Relaxed structures from a DFT study of a Ge dangling bond (backed by two Ge and one Si) near the interface of SiO2 on relaxed Si0.25Ge0.75(001)

They can include metastable forms and reference structures, such as a clean host or a free molecule. Learned potentials proposed many of the starting structures, and made any amorphous part.

A reaction's end (Ge70H5O72Si66, net moment 1 μB), relaxed in r2SCAN:
213
Lattice="11.2212 0 0 0 11.2212 0 0.0683 0.5976 30.4881" pbc="T T T"
O 5.982 9.481 0.039
O 10.635 5.553 0.141
O 11.185 0.288 0.374
Ge 6.754 1.304 0.469
Ge 1.702 7.433 0.513
O 3.806 10.964 0.492
Si 4.804 4.851 0.74
Si 6.657 6.432 0.745
Si 1.054 1.436 0.793
Si 10.096 10.37 0.835
Si 9.664 4.493 0.902
Si 5.875 8.575 1.42
H 4.411 8.627 1.729
Si 2.882 0.305 1.768
Ge 5.697 2.974 1.943
Ge 2.913 5.806 1.906
Ge 8.333 0.181 2.023
Ge 0.113 8.643 1.974
Ge 11.088 2.987 2.093
Ge 8.318 5.771 2.314
Ge 4.203 1.592 3.312
Ge 1.454 4.378 3.343
Ge 6.987 9.789 3.27
Ge 1.637 10.004 3.302
Ge 9.876 7.264 3.427
Ge 9.737 1.554 3.508
Ge 4.237 7.054 3.545
Ge 7.062 4.189 3.599
Ge 0.066 0.101 4.739
Ge 5.594 11.288 4.683
Si 2.839 2.974 4.752
Ge 0.033 5.765 4.785
Si 2.904 8.595 4.804
Si 8.451 8.605 4.786
Ge 5.627 5.63 4.926
Si 8.473 2.906 4.983
Ge 1.444 1.57 6.136
Ge 7.009 1.465 6.185
Si 4.169 4.28 6.236
Si 9.869 4.359 6.212
Ge 1.454 7.194 6.16
Ge 7.084 7.165 6.17
Si 4.24 9.964 6.173
Si 9.847 9.954 6.151
Ge 5.599 2.898 7.592
Ge 0.04 2.964 7.575
Ge 2.824 5.746 7.582
Ge 8.473 5.748 7.593
Ge 5.639 8.582 7.556
Ge 11.222 8.573 7.572
Ge 8.473 11.326 7.576
Ge 2.849 11.36 7.559
Ge 4.204 1.537 9.046
Ge 9.845 1.558 8.995
Ge 1.441 4.337 9.022
Ge 7.052 4.315 8.99
Ge 4.227 7.179 8.984
Ge 9.83 7.173 9.031
Ge 7.063 9.939 9.008
Ge 1.443 9.953 9
Si 2.848 2.975 10.414
Si 8.473 2.954 10.386
Ge 5.613 5.736 10.383
Ge 11.219 5.719 10.419
Si 2.852 8.568 10.393
Si 8.432 8.571 10.408
Ge 5.644 11.346 10.426
Ge 0.024 11.359 10.42
Si 9.806 9.948 11.748
Ge 1.46 1.594 11.806
Ge 7.084 1.587 11.794
Si 9.818 4.312 11.788
Si 4.213 4.354 11.775
Ge 1.451 7.142 11.765
Ge 7.025 7.167 11.779
Si 4.233 9.939 11.768
Ge 11.179 8.53 13.092
Ge 5.658 3.042 13.165
Ge 11.239 2.994 13.225
Ge 2.825 5.704 13.209
Ge 8.421 5.713 13.151
Ge 5.582 8.556 13.2
Ge 2.904 11.372 13.158
Ge 8.483 11.356 13.188
Ge 1.385 9.945 14.422
Ge 4.337 1.599 14.58
Ge 9.836 1.591 14.64
Ge 9.83 7.081 14.559
Ge 4.132 7.175 14.642
Ge 7.08 9.916 14.581
Ge 1.444 4.335 14.731
Ge 6.994 4.453 14.686
Si 8.504 8.526 15.933
Si 2.658 8.586 15.922
Si 2.882 2.868 16.046
Si 8.425 3.016 15.988
Ge 0.075 11.336 15.954
Ge 5.752 11.362 16.002
Ge 11.24 5.813 16.14
Ge 5.56 5.914 16.143
Ge 3.763 10.365 17.03
Si 2.033 0.855 17.116
Si 10.305 9.505 17.119
Si 7.209 1.552 17.339
Si 0.833 7.831 17.265
Si 4.262 4.298 17.387
Si 7.049 7.392 17.422
Ge 9.9 4.205 17.488
H 10.917 3.162 17.978
O 8.415 0.897 18.276
O 7.74 6.283 18.382
Si 5.545 2.671 18.546
O 3.296 5.086 18.505
O 6.469 8.549 18.453
H 3.955 10.013 18.501
O 9.885 9.936 18.659
O 1.849 0.804 18.775
O 1.032 7.709 18.915
O 4.36 1.607 18.962
Si 8.883 5.513 19.219
Si 8.994 11.081 19.377
Si 2.922 1.587 19.704
O 0.89 5.224 19.662
O 2.272 3.044 19.84
Si 2.38 4.627 19.764
O 9.945 6.621 19.767
O 6.209 3.178 19.937
Si 6.632 9.161 19.948
Si 0.325 6.711 19.978
O 7.688 10.378 20.035
O 9.94 0.628 20.466
O 8.151 4.843 20.508
O 5.19 9.697 20.492
Si 6.707 4.285 20.986
O 5.576 5.442 21.038
O 7.124 8.004 20.99
O 3.185 0.988 21.163
O 2.983 5.115 21.171
O 3.94 7.518 21.256
O 0.661 7.158 21.488
Si 4.214 5.989 21.703
Si 4.396 8.996 21.73
Si 10.536 11.478 21.938
O 3.11 9.838 22.209
O 10.04 9.96 22.159
O 0.928 11.469 22.155
O 6.878 3.538 22.394
Si 2.534 11.356 22.356
Si 6.917 7.988 22.601
O 5.513 8.772 22.912
O 9.891 1.248 23.035
Si 0.495 6.909 23.073
O 6.894 6.476 23.157
O 4.221 5.86 23.315
O 11.014 5.489 23.391
O 8.126 8.687 23.362
Si 9.646 9.15 23.487
O 10.733 8.003 23.718
O 3.049 0.7 23.78
O 1.92 7.011 23.812
Si 6.562 3.079 23.902
O 5.168 2.277 23.991
O 7.697 2.025 24.357
Si 9.31 1.961 24.364
O 9.849 3.461 24.387
Si 3.209 6.328 24.493
Si 10.131 5.005 24.658
Si 7.165 5.938 24.666
Si 4.074 1.417 24.812
O 6.551 4.438 24.808
O 8.766 5.85 24.848
O 9.641 10.081 24.77
O 2.808 5.026 25.345
O 3.925 7.415 25.446
O 9.782 1.216 25.724
O 3.219 2.453 25.701
O 6.519 7.014 25.705
O 4.782 11.577 25.82
O 10.977 5.171 26.019
Si 10.214 10.904 25.993
O 0.61 10.782 26.076
Si 3.23 3.895 26.408
Si 5.188 7.629 26.439
O 5.227 9.2 26.859
O 4.656 4.225 27.087
Si 4.526 10.649 27.133
O 9.598 10.268 27.35
O 2.92 10.495 27.309
Si 1.426 11.048 27.457
O 2.179 3.858 27.609
Si 10.738 5.114 27.608
O 1.281 1.399 27.766
O 5.005 6.754 27.792
O 9.241 5.644 27.956
O 10.939 3.593 28.177
Si 5.243 5.205 28.225
O 6.809 4.808 28.336
O 0.606 6.115 28.286
Si 1.17 2.879 28.375
O 5.049 11.362 28.507
O 0.671 10.229 28.637
Si 10.331 9.754 28.697
O 10.374 8.161 28.919
Si 8.076 5.488 29.067
Si 0.22 7.085 29.531
O 4.53 5.008 29.666
H 7.607 2.469 29.786
O 7.519 6.872 29.75
O 1.599 2.809 29.926
O 9.528 10.412 29.926
Si 5.288 11.461 30.13
O 8.691 4.528 30.239
H 2.769 9.051 30.46

A reaction's end (Ge70H5O72Si66, net moment 1 μB), relaxed in r2SCAN:
213
Lattice="11.2212 0 0 0 11.2212 0 0.0683 0.5976 30.4881" pbc="T T T"
O 10.514 5.543 0.053
O 11.158 0.32 0.352
O 5.46 9.326 0.434
O 3.616 11.166 0.441
Ge 6.703 1.192 0.498
Ge 1.639 7.384 0.454
Si 4.796 4.817 0.709
Si 6.684 6.376 0.711
Si 0.982 1.499 0.81
Si 10.098 10.377 0.822
Si 9.614 4.479 0.889
H 3.11 8.84 1.187
Si 5.932 8.379 1.698
Si 2.781 0.409 1.815
Ge 5.687 2.943 1.927
Ge 2.92 5.818 1.869
Ge 0.111 8.643 1.948
H 3.403 9.062 1.853
Ge 8.361 0.196 2.029
Ge 11.055 3.042 2.11
Ge 8.309 5.755 2.324
Ge 4.192 1.615 3.333
Ge 1.462 4.407 3.34
Ge 4.337 7.251 3.289
Ge 7.066 9.829 3.322
Ge 1.575 10.051 3.317
Ge 9.864 7.276 3.422
Ge 9.719 1.601 3.523
Ge 7.022 4.193 3.595
Si 2.924 8.625 4.735
Ge 5.596 11.306 4.69
Ge 0.03 0.138 4.757
Si 2.836 3.003 4.762
Ge 5.58 5.731 4.807
Ge 0.036 5.789 4.778
Si 8.481 8.614 4.83
Si 8.446 2.942 4.993
Ge 1.441 1.593 6.138
Ge 1.482 7.228 6.12
Ge 7.003 1.488 6.193
Si 4.179 4.358 6.185
Si 9.868 4.383 6.207
Ge 7.068 7.167 6.15
Si 4.235 9.971 6.156
Si 9.856 9.979 6.18
Ge 2.853 0.155 7.548
Ge 5.637 8.594 7.543
Ge 0.036 2.985 7.574
Ge 5.594 2.955 7.56
Ge 2.824 5.775 7.566
Ge 8.467 5.766 7.583
Ge 0.035 8.595 7.561
Ge 8.464 11.345 7.589
Ge 4.208 1.574 9.017
Ge 9.846 1.576 8.996
Ge 7.056 4.333 8.987
Ge 1.443 4.362 9.009
Ge 4.227 7.196 8.979
Ge 9.84 7.197 9.009
Ge 1.458 9.972 9.003
Ge 7.055 9.951 9.005
Si 2.849 2.995 10.402
Si 8.474 2.968 10.385
Ge 11.219 5.739 10.409
Ge 5.614 5.751 10.378
Si 2.861 8.584 10.394
Si 8.44 8.588 10.396
Ge 0.029 11.374 10.417
Ge 5.64 11.374 10.411
Si 9.81 9.961 11.744
Ge 1.466 1.611 11.799
Ge 7.087 1.598 11.792
Si 9.823 4.327 11.782
Si 4.217 4.366 11.771
Ge 1.455 7.155 11.762
Ge 7.034 7.18 11.77
Si 4.24 9.96 11.762
Ge 8.424 5.722 13.146
Ge 11.184 8.542 13.091
Ge 11.244 3.006 13.22
Ge 5.66 3.053 13.164
Ge 2.829 5.714 13.207
Ge 5.59 8.569 13.191
Ge 2.907 11.386 13.155
Ge 8.487 11.365 13.187
Ge 1.392 9.958 14.421
Ge 4.341 1.607 14.581
Ge 9.844 1.6 14.639
Ge 9.836 7.085 14.554
Ge 4.143 7.184 14.637
Ge 7.087 9.918 14.58
Ge 1.45 4.34 14.731
Ge 7 4.461 14.686
Si 8.508 8.523 15.931
Si 2.666 8.594 15.917
Si 8.43 3.021 15.988
Ge 0.084 11.345 15.958
Ge 5.758 11.365 15.998
Si 2.886 2.871 16.051
Ge 11.243 5.815 16.137
Ge 5.566 5.919 16.147
Ge 3.772 10.368 17.032
Si 2.042 0.858 17.129
Si 10.311 9.505 17.107
Si 7.218 1.55 17.337
Si 0.839 7.833 17.257
Si 4.269 4.297 17.39
Si 7.061 7.387 17.434
Ge 9.904 4.207 17.493
H 10.924 3.163 17.973
O 8.429 0.896 18.271
O 7.739 6.273 18.399
Si 5.555 2.666 18.548
O 3.305 5.082 18.512
O 6.493 8.549 18.466
H 3.974 10.011 18.501
O 9.886 9.923 18.648
O 1.864 0.804 18.79
O 1.032 7.712 18.907
O 4.371 1.61 18.986
Si 8.888 5.506 19.236
Si 9.012 11.079 19.369
Si 2.932 1.589 19.725
O 0.899 5.229 19.667
Si 2.387 4.628 19.771
O 9.95 6.619 19.775
O 2.278 3.045 19.854
O 6.241 3.175 19.927
Si 0.331 6.716 19.976
Si 6.657 9.164 19.959
O 7.706 10.388 20.041
O 9.981 0.612 20.447
O 8.166 4.835 20.533
O 5.213 9.695 20.502
Si 6.718 4.269 20.997
O 5.589 5.428 21.041
O 7.156 8.016 21.009
O 3.187 0.996 21.19
O 2.991 5.12 21.176
O 3.972 7.511 21.27
O 0.672 7.178 21.481
Si 4.232 5.978 21.711
Si 4.421 8.991 21.739
Si 10.558 11.46 21.926
O 10.044 9.946 22.148
O 3.126 9.826 22.204
O 0.945 11.446 22.185
O 6.849 3.505 22.401
Si 2.554 11.34 22.378
Si 6.94 7.993 22.618
O 5.537 8.78 22.925
O 9.891 1.237 23.001
Si 0.515 6.922 23.066
O 6.902 6.475 23.159
O 4.237 5.834 23.322
O 11.035 5.502 23.378
O 8.148 8.681 23.397
Si 9.668 9.155 23.494
O 10.762 8.014 23.727
O 3.092 0.645 23.812
O 1.946 7.015 23.796
Si 6.569 3.054 23.92
O 5.176 2.256 24.067
O 7.703 1.986 24.349
Si 9.316 1.962 24.322
O 9.801 3.479 24.277
Si 3.215 6.309 24.489
Si 10.13 4.998 24.62
Si 7.184 5.93 24.665
O 6.593 4.422 24.812
O 8.788 5.873 24.836
O 9.689 10.109 24.762
Si 4.074 1.388 24.87
O 2.783 5.011 25.333
O 3.934 7.385 25.451
O 9.838 1.259 25.688
O 3.168 2.433 25.697
O 6.53 6.995 25.711
O 4.765 11.589 25.939
O 10.966 5.08 25.992
Si 10.245 10.945 25.986
O 0.637 10.806 26.108
Si 3.201 3.879 26.396
Si 5.195 7.596 26.444
O 5.233 9.165 26.868
O 4.641 4.197 27.054
Si 4.525 10.594 27.212
O 9.594 10.338 27.341
O 2.919 10.434 27.377
Si 1.439 11.031 27.505
O 2.17 3.859 27.615
Si 10.714 5.049 27.579
O 1.346 1.379 27.838
O 5.012 6.714 27.791
O 9.209 5.549 27.928
O 10.934 3.541 28.169
Si 5.226 5.158 28.208
O 0.551 6.096 28.236
O 6.784 4.739 28.33
Si 1.181 2.873 28.399
O 5.058 11.189 28.642
Si 10.299 9.767 28.68
O 0.646 10.216 28.661
O 10.31 8.164 28.834
Si 8.059 5.408 29.054
Si 0.129 7.071 29.463
O 4.507 4.959 29.644
H 7.468 2.332 29.746
O 7.537 6.817 29.718
O 9.503 10.405 29.927
O 1.575 2.867 29.958
O 8.641 4.455 30.251
Si 5.138 11.367 30.279

A reaction's end (Ge70H5O72Si66, net moment 1 μB), relaxed in r2SCAN:
213
Lattice="11.2212 0 0 0 11.2212 0 0.0683 0.5976 30.4881" pbc="T T T"
O 3.84 0.419 0.007
O 10.641 5.559 0.154
O 11.169 0.287 0.372
Ge 6.877 1.215 0.471
Ge 1.716 7.428 0.515
O 5.279 9.482 0.487
Si 4.826 4.823 0.711
Si 6.673 6.444 0.701
Si 1.012 1.449 0.798
Si 9.666 4.495 0.904
Si 10.118 10.348 0.857
Si 3.015 0.404 1.461
Si 5.836 8.468 1.668
H 2.95 10.17 1.78
Ge 5.725 2.924 1.899
Ge 2.932 5.803 1.884
Ge 0.119 8.628 1.996
Ge 8.401 0.175 2.075
Ge 11.084 2.999 2.123
Ge 8.301 5.771 2.306
Ge 4.172 1.562 3.246
Ge 1.458 4.408 3.335
Ge 4.278 7.315 3.27
Ge 7.036 9.831 3.319
Ge 9.847 7.267 3.431
Ge 9.703 1.622 3.556
Ge 6.992 4.225 3.576
Ge 1.358 9.982 3.58
Si 2.832 2.972 4.707
Ge 5.566 11.31 4.672
Ge 0.018 5.779 4.782
Ge 5.538 5.772 4.779
Si 2.886 8.62 4.796
Si 8.451 8.609 4.827
Ge 11.131 0.173 4.903
Si 8.401 2.97 4.991
Si 4.152 4.351 6.147
Ge 7.041 7.164 6.149
Ge 6.966 1.495 6.184
Ge 1.441 1.607 6.152
Si 9.844 4.383 6.212
Ge 1.445 7.206 6.154
Si 4.221 9.982 6.168
Si 9.762 9.964 6.252
Ge 5.564 2.965 7.548
Ge 5.616 8.593 7.548
Ge 2.834 0.157 7.561
Ge 0.019 2.989 7.579
Ge 2.799 5.743 7.569
Ge 8.442 5.766 7.585
Ge 11.22 8.589 7.582
Ge 8.389 11.352 7.626
Ge 4.185 1.586 9.02
Ge 9.82 1.575 8.995
Ge 7.029 4.331 8.984
Ge 1.413 4.358 9.027
Ge 4.2 7.185 8.971
Ge 9.804 7.193 9.024
Ge 1.433 9.973 9.007
Ge 7.002 9.951 9.037
Si 2.822 2.992 10.412
Si 8.45 2.97 10.385
Ge 11.191 5.74 10.42
Ge 5.59 5.75 10.377
Si 2.836 8.577 10.391
Si 8.408 8.589 10.407
Ge 5.598 11.382 10.429
Ge 11.223 11.374 10.418
Si 9.786 9.96 11.746
Ge 1.441 1.605 11.804
Ge 7.065 1.599 11.794
Si 9.797 4.324 11.787
Si 4.195 4.366 11.771
Ge 1.431 7.156 11.764
Ge 7.006 7.176 11.774
Si 4.206 9.956 11.768
Ge 8.401 5.722 13.148
Ge 11.161 8.543 13.092
Ge 11.223 3.004 13.221
Ge 5.639 3.054 13.164
Ge 2.809 5.715 13.205
Ge 5.567 8.569 13.193
Ge 2.88 11.381 13.161
Ge 8.465 11.365 13.187
Ge 1.367 9.954 14.425
Ge 4.325 1.602 14.578
Ge 9.825 1.596 14.636
Ge 9.815 7.086 14.554
Ge 4.123 7.182 14.638
Ge 7.068 9.917 14.58
Ge 1.434 4.339 14.726
Ge 6.98 4.46 14.686
Si 8.494 8.527 15.934
Si 2.649 8.593 15.915
Si 2.873 2.871 16.044
Si 8.414 3.019 15.982
Ge 0.063 11.345 15.959
Ge 5.744 11.364 15.999
Ge 11.228 5.816 16.129
Ge 5.552 5.921 16.146
Ge 3.756 10.367 17.03
Si 2.026 0.859 17.119
Si 10.297 9.507 17.115
Si 7.213 1.546 17.336
Si 0.825 7.831 17.251
Si 4.264 4.291 17.382
Si 7.047 7.391 17.433
Ge 9.894 4.204 17.477
H 10.912 3.158 17.956
O 8.428 0.902 18.273
O 7.734 6.277 18.391
Si 5.549 2.659 18.541
O 3.3 5.074 18.503
O 6.481 8.55 18.469
H 3.954 10.01 18.499
O 9.88 9.929 18.658
O 1.847 0.806 18.779
O 1.03 7.699 18.898
O 4.361 1.599 18.96
Si 8.883 5.502 19.217
Si 9.003 11.085 19.376
O 0.892 5.208 19.644
Si 2.927 1.577 19.711
Si 2.384 4.618 19.762
O 9.948 6.609 19.764
O 2.286 3.035 19.861
O 6.224 3.152 19.93
Si 0.33 6.696 19.96
Si 6.648 9.169 19.96
O 7.691 10.398 20.038
O 9.961 0.616 20.467
O 8.162 4.82 20.506
O 5.205 9.696 20.507
Si 6.721 4.254 20.984
O 5.59 5.41 21.031
O 7.16 8.027 21.009
O 3.191 0.966 21.165
O 2.984 5.123 21.162
O 3.981 7.503 21.266
O 0.685 7.142 21.465
Si 4.234 5.967 21.698
Si 4.418 8.984 21.743
Si 10.552 11.459 21.94
O 3.12 9.812 22.212
O 10.045 9.943 22.162
O 0.943 11.444 22.172
O 6.89 3.496 22.388
Si 2.55 11.331 22.363
Si 6.943 7.998 22.619
O 5.535 8.775 22.929
O 9.906 1.234 23.032
Si 0.512 6.871 23.044
O 6.912 6.472 23.139
O 11.029 5.449 23.349
O 4.24 5.81 23.306
O 8.142 8.693 23.408
Si 9.677 9.128 23.495
O 10.742 7.955 23.689
O 3.083 0.662 23.788
O 1.933 6.959 23.791
Si 6.586 3.046 23.902
O 5.197 2.237 24.014
Si 9.349 1.943 24.372
O 7.736 2.013 24.371
O 9.902 3.437 24.412
Si 3.214 6.266 24.476
Si 10.159 4.992 24.635
Si 7.183 5.91 24.64
Si 4.099 1.377 24.83
O 6.565 4.414 24.789
O 8.782 5.819 24.81
O 9.759 10.043 24.788
O 2.812 4.961 25.323
O 3.927 7.349 25.433
O 9.843 1.189 25.718
O 3.229 2.401 25.718
O 6.535 6.973 25.687
O 4.813 11.547 25.846
O 11.002 5.225 25.989
Si 10.299 10.89 26.01
O 0.696 10.781 26.135
Si 3.241 3.852 26.408
Si 5.196 7.572 26.41
O 5.234 9.14 26.801
O 4.677 4.188 27.067
Si 4.603 10.596 27.152
O 9.654 10.279 27.364
O 3.002 10.535 27.44
Si 1.486 11.051 27.533
O 2.203 3.844 27.62
Si 10.747 5.129 27.575
O 1.302 1.395 27.846
O 5.019 6.716 27.774
O 9.246 5.647 27.927
O 10.934 3.593 28.098
Si 5.254 5.169 28.209
O 6.823 4.785 28.336
O 0.611 6.106 28.294
Si 1.16 2.899 28.385
O 5.313 11.163 28.509
Si 10.36 9.751 28.719
O 0.706 10.216 28.689
O 10.383 8.156 28.916
Si 8.091 5.484 29.046
Si 0.226 7.082 29.536
O 4.529 4.981 29.643
O 7.542 6.881 29.715
H 7.734 2.4 29.801
O 9.536 10.39 29.949
O 1.488 2.909 29.958
Si 5.306 11.48 30.118
O 8.707 4.535 30.226
H 2.792 9.039 30.464

A reaction's end (Ge70H5O72Si66, net moment 1 μB), relaxed in r2SCAN:
213
Lattice="11.2212 0 0 0 11.2212 0 0.0683 0.5976 30.4881" pbc="T T T"
O 10.55 5.561 0.107
O 11.141 0.332 0.346
O 3.56 11.115 0.44
Ge 6.665 1.167 0.503
Ge 1.693 7.449 0.475
O 5.353 9.287 0.463
Si 4.798 4.82 0.708
Si 6.683 6.379 0.724
Si 0.974 1.496 0.822
Si 10.089 10.382 0.814
Si 9.624 4.487 0.903
Si 5.88 8.366 1.718
Si 2.757 0.371 1.823
Ge 5.664 2.934 1.926
Ge 2.918 5.826 1.863
Ge 0.104 8.648 1.944
Ge 8.344 0.186 2.025
Ge 11.047 3.038 2.119
Ge 8.303 5.749 2.331
Ge 4.17 1.601 3.327
Ge 1.452 4.41 3.338
Ge 4.304 7.261 3.291
Ge 7.046 9.821 3.317
Ge 1.576 10.023 3.315
Ge 9.857 7.273 3.422
Ge 9.706 1.591 3.52
Ge 7.004 4.188 3.591
Ge 0.034 0.132 4.748
Si 2.913 8.621 4.743
Ge 5.586 11.305 4.687
Si 2.828 3.004 4.757
Ge 5.565 5.741 4.797
Ge 0.028 5.79 4.778
Si 8.472 8.614 4.825
Si 8.433 2.938 4.989
Ge 1.432 1.594 6.133
Ge 1.473 7.224 6.125
Ge 7.06 7.166 6.144
Ge 6.993 1.485 6.191
Si 4.172 4.36 6.177
Si 9.857 4.38 6.202
Si 4.228 9.972 6.155
Si 9.852 9.978 6.173
Ge 2.844 0.156 7.545
Ge 5.63 8.592 7.54
Ge 0.026 2.983 7.569
Ge 5.586 2.957 7.554
Ge 2.816 5.771 7.565
Ge 8.457 5.764 7.579
Ge 0.026 8.594 7.56
Ge 8.46 11.343 7.582
Ge 4.202 1.575 9.012
Ge 9.838 1.574 8.993
Ge 7.048 4.331 8.983
Ge 1.435 4.359 9.006
Ge 4.221 7.193 8.976
Ge 9.831 7.194 9.005
Ge 7.05 9.95 9
Ge 1.451 9.972 9
Si 2.842 2.993 10.399
Si 8.467 2.967 10.382
Ge 5.608 5.75 10.375
Ge 11.212 5.738 10.405
Si 2.855 8.583 10.39
Si 8.433 8.585 10.393
Ge 5.635 11.374 10.404
Ge 11.243 11.373 10.414
Si 9.805 9.959 11.74
Ge 1.462 1.608 11.797
Ge 7.081 1.596 11.789
Si 9.817 4.325 11.779
Si 4.211 4.364 11.767
Ge 1.449 7.154 11.757
Ge 7.028 7.178 11.767
Si 4.236 9.959 11.757
Ge 8.421 5.722 13.142
Ge 11.179 8.542 13.088
Ge 11.24 3.005 13.216
Ge 5.655 3.052 13.16
Ge 2.824 5.713 13.203
Ge 5.587 8.569 13.188
Ge 2.905 11.384 13.151
Ge 8.483 11.363 13.184
Ge 1.389 9.956 14.418
Ge 4.339 1.604 14.578
Ge 9.842 1.597 14.634
Ge 9.832 7.085 14.552
Ge 4.139 7.183 14.633
Ge 7.084 9.916 14.579
Ge 1.447 4.338 14.726
Ge 6.997 4.46 14.68
Si 8.508 8.524 15.932
Si 2.664 8.593 15.913
Si 2.885 2.869 16.046
Si 8.428 3.019 15.981
Ge 0.084 11.345 15.955
Ge 5.758 11.364 15.998
Ge 11.241 5.815 16.132
Ge 5.566 5.919 16.141
Ge 3.772 10.365 17.031
Si 2.043 0.857 17.128
Si 10.312 9.508 17.109
Si 7.221 1.549 17.336
Si 0.838 7.832 17.252
Si 4.271 4.295 17.381
Si 7.06 7.387 17.432
Ge 9.903 4.204 17.484
H 10.923 3.159 17.964
O 8.434 0.901 18.273
O 7.737 6.269 18.393
Si 5.558 2.666 18.542
O 3.308 5.083 18.5
O 6.497 8.549 18.466
H 3.973 10.007 18.5
O 9.896 9.933 18.651
O 1.868 0.804 18.79
O 1.036 7.705 18.901
O 4.377 1.604 18.976
Si 8.888 5.501 19.226
Si 9.018 11.085 19.373
O 0.9 5.217 19.649
Si 2.941 1.586 19.721
Si 2.393 4.628 19.76
O 9.953 6.613 19.762
O 2.294 3.045 19.85
O 6.234 3.176 19.925
Si 0.334 6.703 19.963
Si 6.663 9.166 19.959
O 7.711 10.39 20.04
O 9.981 0.622 20.456
O 8.168 4.83 20.525
O 5.219 9.696 20.503
Si 6.716 4.274 20.989
O 5.595 5.44 21.025
O 7.165 8.018 21.008
O 3.2 0.998 21.187
O 2.994 5.129 21.162
O 3.977 7.516 21.282
O 0.675 7.152 21.471
Si 4.237 5.979 21.704
Si 4.43 8.996 21.745
Si 10.567 11.47 21.932
O 10.06 9.953 22.147
O 3.137 9.833 22.211
O 0.956 11.458 22.183
O 6.838 3.52 22.398
Si 2.565 11.348 22.38
Si 6.953 7.998 22.618
O 5.551 8.786 22.927
O 9.909 1.244 23.017
Si 0.53 6.903 23.056
O 6.916 6.48 23.161
O 4.249 5.809 23.314
O 11.058 5.485 23.395
O 8.163 8.686 23.392
Si 9.688 9.149 23.486
O 10.775 8 23.705
O 3.1 0.655 23.814
O 1.97 7.002 23.767
Si 6.569 3.068 23.919
O 5.18 2.268 24.077
O 7.709 2.003 24.334
Si 9.321 1.963 24.338
O 9.836 3.471 24.337
Si 3.232 6.303 24.478
Si 10.155 5 24.646
Si 7.202 5.937 24.666
O 6.603 4.432 24.815
O 8.805 5.87 24.838
O 9.727 10.091 24.76
Si 4.077 1.397 24.877
O 2.795 5.021 25.345
O 3.962 7.387 25.422
O 9.797 1.238 25.707
O 3.168 2.441 25.703
O 6.555 7.004 25.713
O 4.767 11.597 25.948
O 10.987 5.117 26.02
Si 10.245 10.935 25.994
H 1.154 8.301 26.11
O 0.639 10.853 26.117
Si 3.212 3.885 26.406
Si 5.209 7.6 26.432
H 1.067 7.741 26.59
O 5.236 9.167 26.859
O 4.658 4.193 27.056
Si 4.522 10.591 27.211
O 9.602 10.297 27.337
O 2.916 10.432 27.367
Si 1.444 11.046 27.515
O 2.189 3.869 27.633
Si 10.733 5.061 27.607
O 5.015 6.716 27.777
O 1.378 1.389 27.866
O 9.228 5.569 27.947
O 10.95 3.545 28.177
Si 5.239 5.165 28.205
O 6.799 4.755 28.332
O 0.575 6.083 28.294
Si 1.199 2.884 28.42
Si 10.31 9.755 28.686
O 0.649 10.229 28.667
O 5.045 11.168 28.653
O 10.339 8.157 28.871
Si 8.069 5.425 29.063
Si 0.169 7.08 29.513
O 4.515 4.97 29.639
H 7.413 2.311 29.741
O 7.538 6.829 29.73
O 9.5 10.404 29.919
O 1.583 2.878 29.982
O 8.658 4.469 30.255
Si 5.088 11.332 30.291
